Relaxed structures: amorphous Ta60Hf22Ti18 oxide

A learned potential made each cell by melting and quenching, and DFT then relaxed it at 0 K.

A cell of the glass, with its volume free (Hf7O69Ta18Ti5), relaxed in r2SCAN+rVV10:
99
Lattice="10.9921 0 0 0 10.9921 0 0 0 10.9921" pbc="T T T"
O 3.359 9.684 0.292
O 9.745 2.846 0.442
O 5.969 3.471 0.537
O 3.401 6.958 0.455
O 6.089 8.898 0.639
Ta 2.256 0.333 0.689
Hf 4.466 5.3 0.972
O 8.396 0.46 1.071
O 0.42 7.018 1.087
O 1.636 2.116 1.235
O 5.801 1.107 1.536
O 8.232 8.504 1.561
O 1.163 9.8 1.639
Hf 10.386 8.703 1.664
Ta 9.07 1.931 1.902
O 4.04 3.394 1.971
O 2.613 5.272 2.133
O 5.822 6.381 2.155
Ta 5.848 2.741 2.438
O 3.125 0.203 2.505
O 7.731 3.098 2.529
Ta 2.107 3.371 2.508
O 4.538 8.565 2.538
Ta 6.515 8.079 2.603
Ti 2.902 9.219 2.582
Ta 0.863 6.163 2.693
O 0.407 4.284 2.764
O 10.465 1.342 2.998
O 2.093 7.603 3.229
O 10.276 7.115 3.253
O 9.901 9.578 3.51
O 5.641 4.088 3.859
O 6.378 9.693 3.871
O 8.111 0.878 3.968
O 5.307 1.426 4
O 7.624 7.45 3.988
O 2.545 2.515 4.051
Ti 9.987 0.193 4.385
O 2.82 9.621 4.411
Hf 3.256 0.629 4.499
Ta 6.581 0.247 4.843
Hf 9.336 7.847 4.888
O 0.747 0.439 4.998
O 1.22 5.916 4.956
O 3.719 5.829 5.241
Hf 2.678 7.612 5.212
Ta 5.079 4.637 5.5
O 0.37 8.438 5.54
O 9.696 5.726 5.629
O 4.577 8.174 5.716
O 8.762 9.736 5.822
O 4.694 0.02 5.97
O 9.725 1.198 6.108
O 6.581 5.541 6.085
O 2.569 1.294 6.3
O 4.632 3.04 6.381
O 0.565 3.308 6.358
Ta 0.4 5.251 6.544
O 7.031 0.959 6.633
O 8.179 3.443 6.593
Ta 0.65 1.428 6.707
Ti 8.247 5.314 6.849
O 8.465 7.386 6.841
O 2.562 8.642 7.061
Ta 4.514 9.256 7.238
Ti 0.705 8.641 7.252
O 6.411 9.391 7.34
Ta 8.461 1.849 7.507
Ta 4.081 1.53 7.57
O 0.576 6.849 7.586
Ta 8.26 9.109 7.586
O 2.13 4.939 7.695
O 0.82 10.679 7.677
O 9.91 4.774 8.052
O 10.144 8.973 8.306
O 3.979 10.822 8.346
O 10.41 1.758 8.374
O 2.467 2.226 8.497
O 7.384 5.548 8.505
O 8.511 10.89 8.662
O 5.237 2.355 8.835
O 4.515 8.234 8.897
O 8.212 2.791 9.207
Ta 2.187 3.95 9.224
Hf 10.502 10.789 9.234
O 7.767 8.274 9.475
Ta 9.577 4.009 9.836
Ti 7.411 6.481 9.96
O 0.533 4.117 10.055
O 6.421 0.176 10.16
O 3.553 4.449 10.327
O 0.989 0.39 10.369
Ta 5.507 1.705 10.64
O 5.721 6.408 10.587
O 8.795 5.446 10.732
O 3.716 1.274 10.821
Ta 4.494 8.259 10.761
O 9.874 9.648 10.893
Hf 7.783 9.849 10.923

A cell of the glass, with its volume free (Hf6O69Ta18Ti6), relaxed in r2SCAN+rVV10:
99
Lattice="10.8629 0 0 0 10.8629 0 0 0 10.8629" pbc="T T T"
O 10.678 3.612 0.294
O 8.052 7.79 0.306
Hf 10.168 1.384 0.691
Hf 1.875 4.402 0.79
O 3.194 5.907 0.842
O 2.999 8.674 0.776
Hf 9.396 9.187 0.868
Ta 8.871 4.365 1.016
O 8.127 10.813 1.133
O 7.131 5.157 1.172
O 5.644 1.942 1.531
O 5.525 7.622 1.55
O 8.541 2.585 1.594
Ti 1.439 9.14 1.603
O 10.784 10.518 1.576
O 3.229 3.32 1.729
Ta 7.224 6.966 1.755
Ti 3.691 7.284 1.785
O 9.476 5.832 1.957
O 10.737 8.074 2.139
Ta 7.178 1.048 2.352
O 0.514 2.053 2.466
O 1.065 5.137 2.456
O 2.193 10.434 2.745
Ta 4.696 2.986 2.802
O 5.252 4.767 2.818
O 8.328 8.45 2.793
O 2.124 7.8 2.867
Ti 0.188 6.503 3.102
O 6.108 10.669 3.33
O 8.755 0.851 3.448
Ta 1.484 1.011 3.617
O 3.288 1.867 3.765
O 6.588 2.424 3.769
O 6.929 6.627 3.785
O 4.115 6.778 3.875
O 9.512 6.28 4.358
Ta 5.486 5.624 4.604
O 10.818 0.299 4.701
Ti 2.763 8.01 4.702
Ta 8.382 7.952 4.655
O 4.116 9.325 4.735
O 1.148 6.652 4.787
O 4.895 3.708 5.02
Ti 9.1 1.032 5.172
Ta 5.658 10.278 5.174
O 2.423 4.061 5.281
O 7.173 4.568 5.271
O 8.749 2.827 5.417
O 6.841 8.812 5.365
O 1.623 9.253 5.426
O 7.381 0.568 5.569
O 5.123 1.345 5.641
O 9.624 8.974 5.596
O 1.885 1.075 5.693
O 10.844 4.455 5.69
Hf 3.367 2.408 5.807
Ta 6.658 2.607 5.753
Ta 9.05 4.908 5.802
Ta 1.656 5.461 6.213
O 2.905 7.086 6.336
O 5.322 6.424 6.363
O 8.428 6.759 6.44
Ta 0.622 10.389 6.493
O 9.769 0.437 7.071
O 5.104 10.291 7.131
O 5.901 3.62 7.403
O 7.54 1.827 7.589
O 8.945 4.385 7.648
Ti 9.266 8.071 7.552
O 3.178 5.047 7.655
O 0.219 8.749 7.726
O 3.522 2.347 7.808
O 0.573 5.828 7.769
Ta 4.213 6.827 7.929
O 1.514 0.194 8.026
O 8.168 9.367 8.051
O 0.776 2.905 8.489
Ta 8.504 0.344 8.643
Ta 4.411 3.839 8.844
O 2.582 7.528 8.821
Hf 7.478 3.372 8.872
O 5.05 8.296 8.908
Ta 5.088 10.184 8.936
O 9.678 7.089 8.997
Hf 10.548 4.444 9.068
Ta 2.092 1.612 9.163
O 5.024 5.643 9.167
Ta 0.773 7.458 9.263
O 6.709 0.083 9.462
O 3.676 0.357 9.587
O 8.875 2.049 9.714
O 5.817 3.206 9.936
O 2.93 3.376 10.014
O 8.649 4.684 10.021
O 9.63 10.578 10.052
O 0.857 5.728 10.238
O 1.128 1.307 10.699
O 0.453 8.618 10.701

A cell of the glass, with its volume free (Hf7O69Ta18Ti5), relaxed in r2SCAN+rVV10:
99
Lattice="10.9267 0 0 0 10.9267 0 0 0 10.9267" pbc="T T T"
O 5.707 4.273 -0.001
Hf 10.381 5.379 0.109
O 7.557 1.606 0.291
O 2.675 10.253 0.253
O 9.199 8.949 0.409
Hf 2.136 8.31 0.691
O 8.292 4.658 0.806
O 1.405 1.653 0.939
O 4.143 3.04 1.243
O 10.548 3.619 1.291
O 5.354 0.674 1.564
O 6.353 6.001 1.558
Ti 10.506 1.455 1.669
O 3.817 8.155 1.746
Ti 5.371 4.414 1.947
Ta 7.06 1.506 2.035
O 10.018 6.017 2.03
O 6.946 8.602 1.993
Ta 2.521 2.559 2.18
O 0.97 8.166 2.239
Ta 5.46 7.507 2.34
Ta 8.728 9.385 2.26
O 10.175 10.753 2.309
Ta 8.983 4.243 2.441
O 8.968 2.218 2.497
O 6.847 3.424 2.513
O 2.106 4.231 2.773
O 4.268 5.769 2.751
O 7.7 10.878 2.852
O 3.358 1.367 3.357
O 0.64 2.024 3.366
O 9.366 8.276 3.517
Hf 0.055 6.99 3.57
O 4.561 3.58 3.762
O 8.205 5.268 3.923
O 10.705 4.801 4.035
O 5.539 7.591 4.193
Ta 3.136 5.196 4.271
O 1.947 6.571 4.309
O 6.349 1.46 4.467
Ta 4.591 1.99 4.763
Ta 0.155 3.169 4.779
O 9.144 2.934 5
O 2.072 3.672 5.288
O 10.577 7.364 5.584
O 4.274 5.507 5.698
O 7.412 8.933 5.678
O 8.863 0.153 5.841
O 3.287 0.843 5.819
Ta 8.167 4.881 5.766
Ti 7.889 1.647 5.867
O 4.433 9.254 5.983
O 6.836 3.608 6.114
Ta 5.817 7.966 6.057
O 6.939 6.237 6.202
O 4.278 2.974 6.406
O 1.551 9.302 6.537
O 0.424 2.537 6.637
Ta 2.392 2.325 6.942
O 9.655 4.727 6.916
Ti 3.077 10.142 6.909
Ti 0.264 8.085 7.039
O 6.79 0.702 7.152
Ta 7.922 9.993 7.198
Hf 5.369 4.766 7.303
O 8.651 2.251 7.498
O 4.944 7.013 7.584
O 1.231 6.831 7.846
O 9.568 9.015 7.935
O 2.167 0.69 7.969
O 6.443 8.949 7.954
O 2.604 3.31 8.438
Ta 10.108 3.339 8.361
O 6.993 5.118 8.498
O 3.837 9.707 8.543
O 5.549 3.006 8.68
O 4.079 5.098 8.852
O 8.383 10.924 9.021
Hf 7.252 1.885 9.077
O 0.227 1.993 9.108
Ta 4.891 8.184 9.163
O 0.273 4.697 9.257
Hf 2.13 5.789 9.306
O 8.726 3.423 9.622
O 0.716 9.646 9.558
O 5.794 0.643 9.687
Ta 9.784 9.888 9.846
Hf 1.479 0.66 9.951
Ta 4.074 3.456 10.047
O 3.274 7.435 9.953
O 8.953 6.391 10.061
O 6.174 7.088 10.114
O 3.408 1.567 10.181
Ta 7.242 5.594 10.254
O 10.347 0.486 10.849
O 2.592 4.387 10.765
O 5.26 9.24 10.755
Ta 4.58 0.039 10.893
O 1.024 6.675 10.852

A cell of the glass, with its volume free (Hf6O69Ta18Ti6), relaxed in r2SCAN+rVV10:
99
Lattice="10.9959 0 0 0 10.9959 0 0 0 10.9959" pbc="T T T"
O 9.769 4.486 0.04
O 0.043 6.712 0.099
Ta 3.733 7.145 0.112
O 4.944 0.821 0.32
O 9.781 9.203 0.255
O 8.077 6.803 0.414
O 5.544 7.53 0.597
Ta 5.885 2.454 1.129
Ti 3.798 10.281 1.071
Ta 9.601 6.192 1.207
O 2.975 8.611 1.342
O 9.9 2.138 1.447
O 2.431 0.443 1.594
Ta 2.595 2.436 1.849
O 6.732 4.125 1.819
O 3.318 6.296 1.774
O 4.302 3.119 2.039
O 1.218 3.69 1.952
Ta 9.46 9.348 2.091
O 5.062 10.138 2.335
O 6.528 1.251 2.394
O 9.822 7.54 2.545
O 7.515 9.003 2.55
O 9.447 4.833 2.633
O 0.118 9.932 2.69
O 8.699 10.962 3.148
Hf 10.692 3.205 3.164
Ta 3.376 7.701 3.154
Ta 6.673 10.499 3.34
Ta 7.551 4.278 3.447
O 2.354 1.85 3.619
Hf 1.545 10.959 3.626
O 2.796 9.389 3.697
O 5.09 7.554 3.823
O 10.83 1.31 3.95
O 8.746 2.876 3.968
O 7.429 6.027 4.079
O 2.495 6.564 4.381
O 6.116 3.587 4.478
Ta 9.132 1.021 4.872
O 7.206 0.759 4.968
O 0.517 3.791 4.975
O 5.789 9.838 4.975
Ti 6.306 6.989 5.121
O 1.471 10.507 5.549
O 3.326 3.961 5.751
O 5.266 5.664 5.937
Ti 3.366 6.159 5.915
O 9.678 10.581 5.882
O 7.439 7.865 6.144
O 10.602 8.15 6.129
O 5.043 1.596 6.201
Ta 5.188 3.447 6.151
O 9.367 2.229 6.355
Ti 6.048 10.961 6.376
Ta 1.481 3.913 6.57
O 8.906 5.507 6.599
O 3.705 7.743 6.623
Ta 0.258 9.842 6.761
O 1.913 5.675 6.98
O 6.969 3.588 7.06
Ti 8.92 3.779 7.136
Hf 9.126 7.401 7.189
O 7.536 10.584 7.461
O 10.856 4.146 7.704
O 4.877 10.107 7.73
O 0.546 0.593 7.783
O 1.493 9.011 8.034
O 2.19 2.883 8.078
O 4.673 3.862 8.097
Hf 3.479 8.68 8.353
O 9.977 9.329 8.44
O 6.168 1.484 8.739
O 10.448 6.703 8.713
O 7.9 8.045 8.829
O 3.31 0.717 9.03
O 8.733 3.538 8.97
Ti 8.252 10.117 9.024
Hf 6.577 3.493 9.112
O 4.894 7.442 9.161
Ta 1.438 1.077 9.314
Ta 5.159 0.119 9.465
Ta 10.821 4.992 9.484
O 6.741 5.474 9.508
Ta 3.332 3.769 9.572
O 1.588 4.785 9.731
O 0.088 2.461 9.849
O 8.971 0.609 9.944
O 2.29 7.715 9.896
Hf 0.336 8.546 9.859
Ta 6.645 7.23 10.017
O 6.651 9.913 9.981
O 1.033 10.496 10.234
O 4.024 9.594 10.315
O 3.817 5.389 10.368
O 5.024 3.23 10.476
Ta 9.377 2.293 10.693
O 2.535 2.465 10.791
O 7.406 2.607 10.895

A cell of the glass, with its volume free (Hf7O69Ta18Ti5), relaxed in r2SCAN+rVV10:
99
Lattice="10.7569 0 0 0 10.7569 0 0 0 10.7569" pbc="T T T"
Ti 7.866 5.944 0.198
O 5.915 6.338 0.193
Hf 6.278 2.143 0.302
O 9.706 9.752 0.29
O 2.69 0.248 0.365
Ta 1.053 9.954 0.527
O 1.169 5.799 0.706
Ta 4.258 10.116 1.06
O 3.724 6.409 1.338
O 7.293 9.826 1.296
O 9.457 6.521 1.412
O 5.25 3.669 1.555
Ta 9.082 8.398 1.621
O 7.819 2.052 1.663
Ta 2.104 7.137 1.708
Ta 9.664 2.098 1.831
Ti 5.384 5.528 1.79
O 2.614 9.116 1.835
O 0.447 0.567 1.853
O 5.173 1.151 1.889
O 9.945 3.893 1.901
O 7.309 5.224 1.885
O 0.292 8.612 2.023
O 7.608 7.614 2.712
O 4.941 9.309 2.697
Hf 8.954 5.355 3.102
Ta 6.749 9.275 3.095
Ta 5.187 2.596 3.315
O 9.02 9.564 3.325
O 2.086 6.287 3.427
O 5.285 6.146 3.535
Hf 0.298 10.276 3.625
O 9.674 1.29 3.654
O 3.752 3.773 3.698
O 6.836 0.162 4.132
O 10.23 6.534 4.085
O 6.573 3.258 4.254
O 1.056 3.732 4.303
O 1.932 0.433 4.362
O 9.212 3.82 4.356
O 1.174 8.676 4.484
O 4.521 1.376 4.617
Ta 2.412 4.756 4.624
O 7.624 5.704 4.772
O 6.347 8.279 4.87
Ta 8.483 0.513 5.003
Ta 5.923 6.394 5.305
Ta 0.383 7.367 5.449
Ta 3.321 0.355 5.556
O 10.198 10.463 5.567
Ta 8.162 3.974 5.85
O 4.156 5.663 5.846
O 4.07 9.435 5.767
O 8.203 2.007 6.007
O 1.701 6.185 6.166
O 9.511 7.782 6.377
O 7.912 9.973 6.392
O 2.557 3.88 6.585
O 6.447 4.689 6.658
Hf 5.968 9.403 6.668
O 9.35 5.121 6.785
O 2.677 1.309 7.073
O 5.713 7.404 7.071
O 0.866 8.845 7.136
O 5.181 0.527 7.223
Ti 9.848 9.586 7.246
O 0.056 1.835 7.545
Ta 3.182 5.686 7.547
Ta 1.611 2.872 7.987
O 8.102 3.277 8.079
Hf 9.152 6.598 8.146
O 9.217 0.183 8.434
O 3.303 7.376 8.423
Ta 6.408 4.197 8.611
O 4.767 5.332 8.598
O 9.005 8.577 8.596
O 3.303 9.931 8.612
Ta 4.069 0.876 8.725
O 0.395 6.714 8.668
Ti 1.837 8.75 8.739
O 6.376 9.158 8.727
O 2.129 4.729 8.845
Ta 9.39 2.058 8.925
O 7.216 6.151 8.873
O 5.358 2.674 9.027
O 0.082 3.562 9.114
O 2.705 2.165 9.325
Hf 5.385 7.419 9.252
O 0.858 10.179 9.389
O 7.658 1.217 9.873
Ti 0.499 5.327 9.856
O 9.374 5.443 9.873
Hf 7.977 9.884 9.87
O 5.144 0.482 10.291
O 7.114 4.009 10.381
O 1.692 8.18 10.555
O 9.997 1.835 10.705
O 7.986 7.846 10.744
O 4.653 8.698 10.705

A cell of the glass, with its volume free (Hf7O69Ta18Ti5), relaxed in r2SCAN+rVV10:
99
Lattice="11.0186 0 0 0 11.0186 0 0 0 11.0186" pbc="T T T"
O 1.411 3.945 0.033
O 4.256 4.246 0.42
O 3.737 7.418 0.519
Ta 2.711 0.175 0.606
O 9.88 3.428 0.568
Ta 5.614 7.078 0.571
O 6.362 2.691 0.866
O 7.489 6 1.087
O 1.745 9.35 1.321
O 4.382 0.172 1.436
Hf 8.376 2.211 1.447
Hf 8.567 7.789 1.541
O 1.217 0.743 1.575
Ta 0.364 4.1 1.597
O 6.618 8.252 1.664
O 10.617 5.772 1.816
Hf 10.825 10.3 1.855
O 5.262 5.915 2.173
Ta 3.841 4.427 2.264
O 10.55 8.257 2.278
O 9.734 1.031 2.433
Hf 5.279 1.663 2.441
O 3.484 2.622 2.351
O 8.66 9.734 2.366
O 2.052 4.99 2.498
O 7.199 1.041 2.734
O 8.3 3.797 2.739
Ta 7.175 5.278 2.865
O 0.381 2.98 3.092
O 5.665 3.73 3.255
O 8.66 6.635 3.286
Ti 10.595 6.767 3.431
O 1.583 7.201 3.71
O 2.92 10.089 3.777
O 0.157 10.481 3.906
Ta 7.872 10.494 3.887
O 6.086 9.981 3.95
Hf 10.69 1.52 4.221
O 4.838 1.184 4.304
O 3.735 4.821 4.342
O 0.075 5.336 4.54
Ti 2.022 5.578 4.626
O 6.513 5.814 4.561
Hf 1.364 9.014 4.577
Ta 4.399 10.431 4.79
O 8.745 0.871 5.044
O 10.648 8.01 5.092
O 8.233 9.197 5.249
Ta 5.44 4.335 5.267
O 9.975 2.929 5.536
O 7.078 3.374 5.527
O 4.445 8.638 5.543
O 1.058 1.158 5.723
O 2.806 6.689 5.979
O 9.063 6.119 6.137
O 1.626 4.576 6.226
Ti 9.194 7.872 6.177
O 4.565 2.985 6.366
O 1.814 9.488 6.424
O 3.836 0.16 6.543
Ta 8.293 2.288 6.474
Hf 10.491 4.69 6.502
O 5.18 5.608 6.724
Ta 4.538 7.359 6.916
O 6.607 1.304 6.997
Ta 1.732 0.23 7.123
O 8.79 3.889 7.53
Ta 4.828 1.594 7.605
Ti 2.14 5.788 7.623
O 6.073 8.392 7.584
O 0.4 6.244 7.758
O 9.596 8.141 7.954
O 9.12 1.609 8.125
O 2.658 1.672 8.095
O 0.253 10.877 8.229
O 0.178 3.566 8.251
O 3.355 7.221 8.345
O 2.66 4.434 8.738
O 5.221 0.036 8.887
Ta 6.412 9.652 8.937
O 5.102 2.851 9.036
O 8.195 10.226 9.045
Ta 1.72 2.934 9.447
Ta 9.513 3.261 9.426
Ta 10.244 7.022 9.376
Ta 9.807 0.221 9.502
O 9.802 5.232 9.625
O 0.04 1.862 9.87
O 7.672 3.671 9.86
O 5.864 5.808 10.127
O 2.77 9.917 10.12
O 0.875 7.458 10.175
O 5.905 8.617 10.329
Ta 5.863 3.9 10.374
O 8.738 1.431 10.607
O 2.771 1.708 10.568
O 9.072 7.743 10.645
Ti 2.292 8.36 10.932
O 10.369 10.177 10.909
